Relaxed surfaces of SbAlSnO6 (P312)

Miller indices refer to the conventional cell with roughly a = 5.0 Å, c = 4.5 Å. A slab's termination, or an adsorbate's site, needn't be the most stable one. Unless it was free, the lattice is the bulk crystal's, which may come from another functional.

A (10-11) slab (4 Al, 24 O, 4 Sb and 4 Sn atoms), relaxed in r2SCAN with the first 15 atoms held:
36
Lattice="4.9959 0 0 2.4979 6.1985 0 0 0 25.9854" pbc="T T F"
Sb 4.996 5.192 10.911
O 5.901 3.46 11.19
Sn 4.996 1.589 11.427
O 6.668 5.885 11.697
Al 2.498 4.185 11.943
O 3.265 2.462 12.214
O 4.091 4.957 12.649
O 0.825 1.368 13.336
O 1.731 3.959 13.673
Sb 2.498 2.172 14.009
O 3.403 0.44 14.288
Sn 4.996 4.768 14.525
O 4.17 2.865 14.796
Al 4.996 1.165 15.042
O 3.265 5.641 15.312
O 3.389 1.034 7.111
O 4.077 3.799 7.386
Sb 4.81 2.053 7.822
O 0.856 0.273 7.932
O 1.6 2.702 8.295
Sn 2.549 4.609 8.412
Al 2.449 0.905 8.681
O 5.743 5.393 9.068
O 4.025 1.756 9.57
O 3.326 4.353 10.253
O 1.683 0.743 10.443
O 1.579 1.945 15.697
O 5.922 4.528 16.335
O 4.229 0.989 16.772
Sb 2.552 5.401 17.225
Sn 2.458 1.77 17.544
O 3.516 3.625 17.571
O 4.246 6.054 17.93
Al 5.22 4.152 18.01
O 5.947 2.584 18.455
O 6.488 5.183 18.781

A (11-20) slab (5 Al, 30 O, 5 Sb and 5 Sn atoms), relaxed in r2SCAN:
45
Lattice="4.4388 0 0 0 8.6531 0 0 0 26.0822" pbc="T T F"
O 0.613 8.456 7.046
O 1.373 5.655 7.083
O 1.232 2.634 7.169
Al 0.474 6.913 7.887
Sb 0.124 1.334 8.066
Sn 2.118 4.22 8.138
O 3.581 5.844 8.72
O 3.206 0.142 8.801
O 3.506 2.913 8.836
O 1.122 7.205 9.61
O 1.015 1.549 9.788
O 1.076 4.308 9.873
Al 4.427 2.941 10.549
Sb 4.433 5.845 10.51
Sn 2.244 0.079 10.567
O 3.38 4.359 11.276
O 3.376 1.62 11.393
O 3.408 7.242 11.431
O 1.038 2.926 12.148
O 1.038 5.915 12.203
O 1.043 0.012 12.28
Sb 0 1.513 13.041
Sn 2.219 4.399 13.041
Al 0 7.262 13.041
O 3.396 0.012 13.802
O 3.4 2.926 13.935
O 3.401 5.915 13.879
O 1.063 1.62 14.689
O 1.03 7.242 14.651
O 1.059 4.359 14.806
Sn 2.194 0.079 15.515
Al 0.012 2.941 15.534
Sb 0.006 5.845 15.573
O 3.363 4.308 16.21
O 3.424 1.549 16.294
O 3.317 7.205 16.473
O 0.933 2.913 17.246
O 1.233 0.142 17.281
O 0.857 5.844 17.362
Sn 2.32 4.22 17.944
Sb 4.315 1.334 18.016
Al 3.965 6.913 18.195
O 3.207 2.634 18.913
O 3.065 5.655 18.999
O 3.826 8.456 19.037

A (11-21) slab (10 Al, 60 O, 10 Sb and 10 Sn atoms), relaxed in r2SCAN:
90
Lattice="8.6531 0 0 0 10.1867 0 0 0 25.1645" pbc="T T F"
Sb 1.173 1.061 7.137
O 5.784 4.142 7.911
O 2.665 4.181 7.901
O 7.338 6.677 7.862
O 7.316 9.449 7.91
O 1.464 9.514 8.005
O 8.448 4.341 8.068
O 4.354 9.477 8.138
O 2.836 1.424 8.193
O 5.825 1.728 8.268
O 1.433 6.699 8.27
O 8.556 1.798 8.443
Sn 4.141 2.984 8.437
Al 7.197 3.066 8.381
Sn 0.015 8.052 8.435
Al 6.012 5.798 8.517
O 4.528 6.72 8.455
Sb 5.893 10.064 9.122
Sb 1.33 4.99 9.153
Al 2.983 10.007 9.217
O 7.227 3.133 10.182
O 2.816 8.425 10.176
O 5.935 8.376 10.229
O 1.547 3.275 10.271
O 5.843 5.553 10.35
O 4.381 0.483 10.419
O 4.313 3.248 10.398
Sn 4.261 7.018 10.421
O 0.009 8.33 10.427
O 1.607 0.422 10.485
O 7.263 0.37 10.521
O 2.853 5.467 10.47
Sn 0.124 1.808 10.584
O 0.111 5.597 10.599
Sb 5.902 3.899 11.403
Al 2.889 3.888 11.475
Sb 1.502 8.948 11.54
Al 7.233 8.919 11.456
O 2.921 2.178 12.417
O 5.943 2.175 12.395
O 7.237 7.234 12.383
Sn 4.442 0.729 12.521
O 1.612 7.236 12.486
O 4.314 7.188 12.489
O 0.053 2.04 12.601
O 4.379 4.471 12.563
Sn 0.115 5.783 12.644
O 7.247 4.334 12.747
O 5.939 9.462 12.678
O 8.641 9.51 12.676
O 1.616 4.336 12.769
O 2.91 9.464 12.782
Sb 5.829 7.75 13.624
Al 7.216 2.624 13.689
Al 2.907 7.779 13.708
Sb 1.575 2.612 13.762
O 4.438 0.914 14.565
Sn 4.451 4.704 14.581
O 2.937 6.142 14.644
O 7.18 1.044 14.695
O 0.055 6.029 14.746
O 5.933 6.089 14.68
O 4.335 8.368 14.738
Sn 8.588 9.68 14.744
O 1.516 0.959 14.815
O 8.639 3.264 14.766
O 5.873 3.236 14.894
O 1.608 8.322 14.935
O 2.901 3.378 14.982
O 7.142 8.273 14.989
Al 7.31 6.691 15.948
Sb 5.657 1.521 16.011
Sb 1.567 6.634 16.043
Al 1.686 0.714 16.648
Sn 8.467 3.528 16.728
O 4.229 4.714 16.722
Sn 4.342 8.647 16.73
O 0.201 9.978 16.71
Al 2.87 3.445 16.783
O 1.498 4.784 16.897
O 5.759 10 16.894
O 7.163 5.088 16.972
O 0.027 7.221 17.027
O 4.121 2.17 17.097
O 5.791 7.185 17.159
O 6.991 2.33 17.263
O 1.458 2.37 17.254
O 2.989 7.249 17.254
O 3.011 10.021 17.302
Sb 5.5 5.451 18.027

A (11-22) slab (7 Al, 42 O, 7 Sb and 7 Sn atoms), relaxed in r2SCAN:
63
Lattice="6.6829 0 0 0 8.6531 0 0 0 26.8166" pbc="T T F"
O 1.695 0.083 7.191
O 3.865 1.434 8.081
O 3.874 7.114 8.074
Sb 1.984 7.321 8.407
Sn 5.158 0.034 8.512
Al 2.126 1.36 8.452
O 0.045 1.467 8.611
O 6.642 7.134 8.648
O 6.298 4.391 8.796
O 1.979 2.909 9.472
O 1.895 5.699 9.529
O 2.048 0.043 9.807
Sb 6.635 2.922 9.924
Al 6.607 5.737 9.94
Sn 3.318 4.307 10.198
O 4.682 2.8 10.419
O 4.72 5.809 10.359
O 4.711 0.047 10.519
O 0.073 7.101 11.34
O 0.033 1.523 11.387
O 0.13 4.355 11.35
Al 4.846 1.459 11.742
Sn 1.441 0.006 11.75
Sb 4.823 7.2 11.762
O 2.923 1.483 12.01
O 2.793 4.368 12.144
O 2.862 7.118 12.072
O 4.959 0.046 13.054
O 4.888 2.795 13.072
O 4.833 5.795 13.133
Sb 2.948 2.85 13.408
Sn 6.29 4.307 13.408
Al 2.948 5.784 13.408
O 1.009 2.795 13.744
O 1.063 5.795 13.683
O 0.937 0.046 13.763
O 3.104 4.368 14.672
O 3.034 7.118 14.745
O 2.973 1.483 14.807
Sn 4.455 0.006 15.066
Al 1.05 1.459 15.074
Sb 1.073 7.2 15.055
O 5.863 1.523 15.429
O 5.767 4.355 15.466
O 5.824 7.101 15.477
O 1.185 0.047 16.298
O 1.214 2.8 16.398
O 1.177 5.809 16.457
Sn 2.578 4.307 16.619
Sb 5.944 2.922 16.893
Al 5.973 5.737 16.877
O 3.848 0.043 17.01
O 3.918 2.909 17.345
O 4.001 5.699 17.288
O 6.281 4.391 18.021
O 5.851 1.467 18.206
O 5.938 7.134 18.169
Sn 0.738 0.034 18.305
Al 3.77 1.36 18.364
Sb 3.912 7.321 18.409
O 2.032 1.434 18.735
O 2.022 7.114 18.742
O 4.202 0.083 19.625
